Relaxed crystal structures

Mo6Ni6C (Fd-3m), relaxed in r2SCAN:
{"group": "Fd-3m", "origin": 2, "cell": {"a": 10.826}, "sites": [["Mo", "48f", 0.4255, 0.125, 0.125], ["Ni", "16c", 0, 0, 0], ["Ni", "32e", 0.2083, 0.2083, 0.2083], ["C", "8b", 0.375, 0.375, 0.375]]}

Ni4C (Pmma), relaxed in r2SCAN:
{"group": "Pmma", "cell": {"a": 3.74, "b": 3.705, "c": 7.285}, "sites": [["C", "2e", 0.25, 0, 0.1488], ["Ni", "2e", 0.25, 0, 0.8844], ["Ni", "2f", 0.25, 0.5, 0.1535], ["Ni", "2e", 0.25, 0, 0.3952], ["Ni", "2f", 0.25, 0.5, 0.6072]]}

Mo3Ni11C2 (Cmmm), relaxed in r2SCAN:
{"group": "Cmmm", "cell": {"a": 3.66, "b": 26.516, "c": 3.683}, "sites": [["Mo", "2a", 0, 0, 0], ["Ni", "2c", 0.5, 0, 0.5], ["Ni", "4i", 0, 0.4341, 0], ["Ni", "4j", 0, 0.0666, 0.5], ["Mo", "4j", 0, 0.3673, 0.5], ["Ni", "4i", 0, 0.1331, 0], ["Ni", "4i", 0, 0.2973, 0], ["Ni", "4j", 0, 0.2187, 0.5], ["C", "4j", 0, 0.2922, 0.5]]}

Mo3Ni11C2 (Cmmm), relaxed in r2SCAN:
{"group": "Cmmm", "cell": {"a": 3.733, "b": 25.392, "c": 3.731}, "sites": [["Mo", "2a", 0, 0, 0], ["Ni", "2c", 0.5, 0, 0.5], ["Ni", "4i", 0, 0.4321, 0], ["Ni", "4j", 0, 0.0669, 0.5], ["Mo", "4j", 0, 0.3667, 0.5], ["Ni", "4i", 0, 0.1337, 0], ["Ni", "4i", 0, 0.2819, 0], ["Ni", "4j", 0, 0.2035, 0.5], ["C", "4i", 0, 0.2058, 0]]}

Mo3C (P4/nmm), relaxed in PBEsol:
{"group": "P4/nmm", "origin": 2, "cell": {"a": 3.072, "c": 10.822}, "sites": [["Mo", "2c", 0.25, 0.25, 0.1095], ["Mo", "2c", 0.25, 0.25, 0.7166], ["Mo", "2c", 0.25, 0.25, 0.4264], ["C", "2c", 0.25, 0.25, 0.9095]]}

Mo12C (P4/nmm), relaxed in r2SCAN:
{"group": "P4/nmm", "origin": 2, "cell": {"a": 3.137, "c": 39.234}, "sites": [["Mo", "2c", 0.25, 0.25, 0.0303], ["Mo", "2c", 0.25, 0.25, 0.922], ["Mo", "2c", 0.25, 0.25, 0.1171], ["Mo", "2c", 0.25, 0.25, 0.8426], ["Mo", "2c", 0.25, 0.25, 0.1976], ["Mo", "2c", 0.25, 0.25, 0.7619], ["Mo", "2c", 0.25, 0.25, 0.2784], ["Mo", "2c", 0.25, 0.25, 0.6813], ["Mo", "2c", 0.25, 0.25, 0.3589], ["Mo", "2c", 0.25, 0.25, 0.6008], ["Mo", "2c", 0.25, 0.25, 0.4396], ["Mo", "2c", 0.25, 0.25, 0.5201], ["C", "2c", 0.25, 0.25, 0.975]]}

Ni8C (C2/m), relaxed in PBEsol:
{"group": "C2/m", "cell": {"a": 7.067, "b": 7.015, "c": 14.653, "beta": 86.69}, "sites": [["C", "8j", 0.1132, 0.243, 0.0856], ["Ni", "8j", 0.3683, 0.3114, 0.0553], ["Ni", "4i", 0.2027, 0, 0.0899], ["Ni", "4i", 0.5662, 0, 0.0727], ["Ni", "8j", 0.1586, 0.2579, 0.2066], ["Ni", "4i", 0.4024, 0, 0.2187], ["Ni", "4i", 0.9123, 0, 0.2054], ["Ni", "8j", 0.3958, 0.2537, 0.3262], ["Ni", "4i", 0.1419, 0, 0.3261], ["Ni", "4i", 0.6483, 0, 0.3255], ["Ni", "8j", 0.1319, 0.2501, 0.4423], ["Ni", "4i", 0.3827, 0, 0.4407], ["Ni", "4i", 0.8807, 0, 0.4426]]}

Mo4NiC2 (I4/mmm), relaxed in r2SCAN:
{"group": "I4/mmm", "cell": {"a": 3.037, "c": 18.226}, "sites": [["Ni", "2a", 0, 0, 0], ["Mo", "4e", 0, 0, 0.4178], ["Mo", "4e", 0, 0, 0.1836], ["C", "4e", 0, 0, 0.3053]]}

Mo7C6 (Imm2), relaxed in PBEsol:
{"group": "Imm2", "cell": {"a": 2.965, "b": 2.887, "c": 32.278}, "sites": [["Mo", "2a", 0, 0, 0], ["Mo", "2b", 0, 0.5, 0.5757], ["Mo", "2a", 0, 0, 0.1522], ["Mo", "2b", 0, 0.5, 0.7284], ["Mo", "2a", 0, 0, 0.304], ["Mo", "2a", 0, 0, 0.8626], ["Mo", "2a", 0, 0, 0.4378], ["C", "2a", 0, 0, 0.5242], ["C", "2b", 0, 0.5, 0.1008], ["C", "2a", 0, 0, 0.6773], ["C", "2b", 0, 0.5, 0.254], ["C", "2a", 0, 0, 0.371], ["C", "2a", 0, 0, 0.9331]]}

Mo13C10 (Imm2), relaxed in PBEsol:
{"group": "Imm2", "cell": {"a": 2.939, "b": 2.867, "c": 59.381}, "sites": [["Mo", "2a", 0, 0, 0], ["Mo", "2b", 0, 0.5, 0.5407], ["Mo", "2a", 0, 0, 0.0824], ["Mo", "2b", 0, 0.5, 0.6241], ["Mo", "2a", 0, 0, 0.1658], ["Mo", "2b", 0, 0.5, 0.7075], ["Mo", "2a", 0, 0, 0.2492], ["Mo", "2b", 0, 0.5, 0.7908], ["Mo", "2a", 0, 0, 0.3319], ["Mo", "2a", 0, 0, 0.8626], ["Mo", "2a", 0, 0, 0.3944], ["Mo", "2a", 0, 0, 0.9365], ["Mo", "2a", 0, 0, 0.4685], ["C", "2a", 0, 0, 0.5119], ["C", "2b", 0, 0.5, 0.0544], ["C", "2a", 0, 0, 0.5962], ["C", "2b", 0, 0.5, 0.1379], ["C", "2a", 0, 0, 0.6796], ["C", "2b", 0, 0.5, 0.2213], ["C", "2a", 0, 0, 0.763], ["C", "2b", 0, 0.5, 0.305], ["C", "2a", 0, 0, 0.8993], ["C", "2a", 0, 0, 0.4325]]}

Mo13C10 (Immm), relaxed in r2SCAN:
{"group": "Immm", "cell": {"a": 2.956, "b": 2.891, "c": 59.769}, "sites": [["Mo", "2a", 0, 0, 0], ["Mo", "4j", 0.5, 0, 0.0415], ["Mo", "4i", 0, 0, 0.0832], ["Mo", "4j", 0.5, 0, 0.1249], ["Mo", "4i", 0, 0, 0.1656], ["Mo", "4i", 0, 0, 0.3029], ["Mo", "4i", 0, 0, 0.2288], ["C", "4j", 0.5, 0, 0.4724], ["C", "4i", 0, 0, 0.4307], ["C", "4j", 0.5, 0, 0.3888], ["C", "4i", 0, 0, 0.3462], ["C", "4i", 0, 0, 0.2668]]}

Mo13C10 (Imm2), no spin, relaxed in r2SCAN:
{"group": "Imm2", "cell": {"a": 2.962, "b": 2.887, "c": 59.689}, "sites": [["Mo", "2a", 0, 0, 0], ["Mo", "2b", 0, 0.5, 0.5407], ["Mo", "2a", 0, 0, 0.0825], ["Mo", "2b", 0, 0.5, 0.6243], ["Mo", "2a", 0, 0, 0.166], ["Mo", "2b", 0, 0.5, 0.7077], ["Mo", "2a", 0, 0, 0.2493], ["Mo", "2b", 0, 0.5, 0.7908], ["Mo", "2a", 0, 0, 0.3311], ["Mo", "2a", 0, 0, 0.8624], ["Mo", "2a", 0, 0, 0.3944], ["Mo", "2a", 0, 0, 0.9367], ["Mo", "2a", 0, 0, 0.4684], ["C", "2a", 0, 0, 0.5117], ["C", "2b", 0, 0.5, 0.0544], ["C", "2a", 0, 0, 0.5963], ["C", "2b", 0, 0.5, 0.138], ["C", "2a", 0, 0, 0.6798], ["C", "2b", 0, 0.5, 0.2216], ["C", "2a", 0, 0, 0.7634], ["C", "2a", 0, 0, 0.8199], ["C", "2a", 0, 0, 0.8986], ["C", "2a", 0, 0, 0.4323]]}

Mo13C10 (Pmm2), no spin, relaxed in r2SCAN:
{"group": "Pmm2", "cell": {"a": 2.954, "b": 2.894, "c": 29.887}, "sites": [["Mo", "1a", 0, 0, 0], ["Mo", "1c", 0.5, 0, 0.0812], ["Mo", "1a", 0, 0, 0.1647], ["Mo", "1c", 0.5, 0, 0.2481], ["Mo", "1a", 0, 0, 0.3315], ["Mo", "1c", 0.5, 0, 0.415], ["Mo", "1a", 0, 0, 0.4983], ["Mo", "1c", 0.5, 0, 0.581], ["Mo", "1d", 0.5, 0.5, 0.6617], ["Mo", "1a", 0, 0, 0.7251], ["Mo", "1d", 0.5, 0.5, 0.789], ["Mo", "1a", 0, 0, 0.8732], ["Mo", "1d", 0.5, 0.5, 0.9367], ["C", "1d", 0.5, 0.5, 0.0234], ["C", "1b", 0, 0.5, 0.1087], ["C", "1d", 0.5, 0.5, 0.1923], ["C", "1b", 0, 0.5, 0.2757], ["C", "1d", 0.5, 0.5, 0.3591], ["C", "1b", 0, 0.5, 0.4426], ["C", "1d", 0.5, 0.5, 0.5269], ["C", "1a", 0, 0, 0.6373], ["C", "1a", 0, 0, 0.7972], ["C", "1d", 0.5, 0.5, 0.8648]]}

Mo41C38 (Imm2), relaxed in PBEsol:
{"group": "Imm2", "cell": {"a": 2.907, "b": 2.823, "c": 199.728}, "sites": [["Mo", "2a", 0, 0, 0], ["Mo", "2b", 0, 0.5, 0.5122], ["Mo", "2a", 0, 0, 0.0247], ["Mo", "2b", 0, 0.5, 0.5372], ["Mo", "2a", 0, 0, 0.0497], ["Mo", "2b", 0, 0.5, 0.5622], ["Mo", "2a", 0, 0, 0.0747], ["Mo", "2b", 0, 0.5, 0.5872], ["Mo", "2a", 0, 0, 0.0997], ["Mo", "2b", 0, 0.5, 0.6122], ["Mo", "2a", 0, 0, 0.1247], ["Mo", "2b", 0, 0.5, 0.6372], ["Mo", "2a", 0, 0, 0.1497], ["Mo", "2b", 0, 0.5, 0.6622], ["Mo", "2a", 0, 0, 0.1747], ["Mo", "2b", 0, 0.5, 0.6871], ["Mo", "2a", 0, 0, 0.1996], ["Mo", "2b", 0, 0.5, 0.7121], ["Mo", "2a", 0, 0, 0.2246], ["Mo", "2b", 0, 0.5, 0.7371], ["Mo", "2a", 0, 0, 0.2496], ["Mo", "2b", 0, 0.5, 0.7621], ["Mo", "2a", 0, 0, 0.2746], ["Mo", "2b", 0, 0.5, 0.7871], ["Mo", "2a", 0, 0, 0.2996], ["Mo", "2b", 0, 0.5, 0.8121], ["Mo", "2a", 0, 0, 0.3246], ["Mo", "2b", 0, 0.5, 0.8371], ["Mo", "2a", 0, 0, 0.3496], ["Mo", "2b", 0, 0.5, 0.8621], ["Mo", "2a", 0, 0, 0.3746], ["Mo", "2b", 0, 0.5, 0.887], ["Mo", "2a", 0, 0, 0.3996], ["Mo", "2b", 0, 0.5, 0.912], ["Mo", "2a", 0, 0, 0.4245], ["Mo", "2b", 0, 0.5, 0.937], ["Mo", "2a", 0, 0, 0.4491], ["Mo", "2a", 0, 0, 0.9587], ["Mo", "2a", 0, 0, 0.4683], ["Mo", "2a", 0, 0, 0.9808], ["Mo", "2a", 0, 0, 0.4904], ["C", "2a", 0, 0, 0.5037], ["C", "2b", 0, 0.5, 0.0164], ["C", "2a", 0, 0, 0.5289], ["C", "2b", 0, 0.5, 0.0414], ["C", "2a", 0, 0, 0.5539], ["C", "2b", 0, 0.5, 0.0664], ["C", "2a", 0, 0, 0.5789], ["C", "2b", 0, 0.5, 0.0913], ["C", "2a", 0, 0, 0.6038], ["C", "2b", 0, 0.5, 0.1163], ["C", "2a", 0, 0, 0.6288], ["C", "2b", 0, 0.5, 0.1413], ["C", "2a", 0, 0, 0.6538], ["C", "2b", 0, 0.5, 0.1663], ["C", "2a", 0, 0, 0.6788], ["C", "2b", 0, 0.5, 0.1913], ["C", "2a", 0, 0, 0.7038], ["C", "2b", 0, 0.5, 0.2163], ["C", "2a", 0, 0, 0.7288], ["C", "2b", 0, 0.5, 0.2413], ["C", "2a", 0, 0, 0.7538], ["C", "2b", 0, 0.5, 0.2663], ["C", "2a", 0, 0, 0.7787], ["C", "2b", 0, 0.5, 0.2912], ["C", "2a", 0, 0, 0.8037], ["C", "2b", 0, 0.5, 0.3162], ["C", "2a", 0, 0, 0.8287], ["C", "2b", 0, 0.5, 0.3412], ["C", "2a", 0, 0, 0.8537], ["C", "2b", 0, 0.5, 0.3662], ["C", "2a", 0, 0, 0.8787], ["C", "2b", 0, 0.5, 0.3912], ["C", "2a", 0, 0, 0.9037], ["C", "2b", 0, 0.5, 0.4162], ["C", "2a", 0, 0, 0.9287], ["C", "2a", 0, 0, 0.9456], ["C", "2a", 0, 0, 0.9695], ["C", "2a", 0, 0, 0.4796]]}

Mo2C (I41/amd), relaxed in r2SCAN:
{"group": "I4_1/amd", "origin": 1, "cell": {"a": 4.296, "c": 8.005}, "sites": [["C", "4a", 0, 0, 0], ["Mo", "8e", 0, 0, 0.2575]]}

Mo35C4 (I4/mmm), relaxed in r2SCAN:
{"group": "I4/mmm", "cell": {"a": 3.122, "c": 117.244}, "sites": [["Mo", "2a", 0, 0, 0], ["Mo", "4e", 0, 0, 0.4865], ["Mo", "4e", 0, 0, 0.027], ["Mo", "4e", 0, 0, 0.4594], ["Mo", "4e", 0, 0, 0.0541], ["Mo", "4e", 0, 0, 0.4324], ["Mo", "4e", 0, 0, 0.0811], ["Mo", "4e", 0, 0, 0.4053], ["Mo", "4e", 0, 0, 0.1081], ["Mo", "4e", 0, 0, 0.3782], ["Mo", "4e", 0, 0, 0.1352], ["Mo", "4e", 0, 0, 0.3511], ["Mo", "4e", 0, 0, 0.1622], ["Mo", "4e", 0, 0, 0.3241], ["Mo", "4e", 0, 0, 0.1887], ["Mo", "4e", 0, 0, 0.2937], ["Mo", "4e", 0, 0, 0.2239], ["Mo", "4e", 0, 0, 0.26], ["C", "4e", 0, 0, 0.2061], ["C", "4e", 0, 0, 0.2418]]}
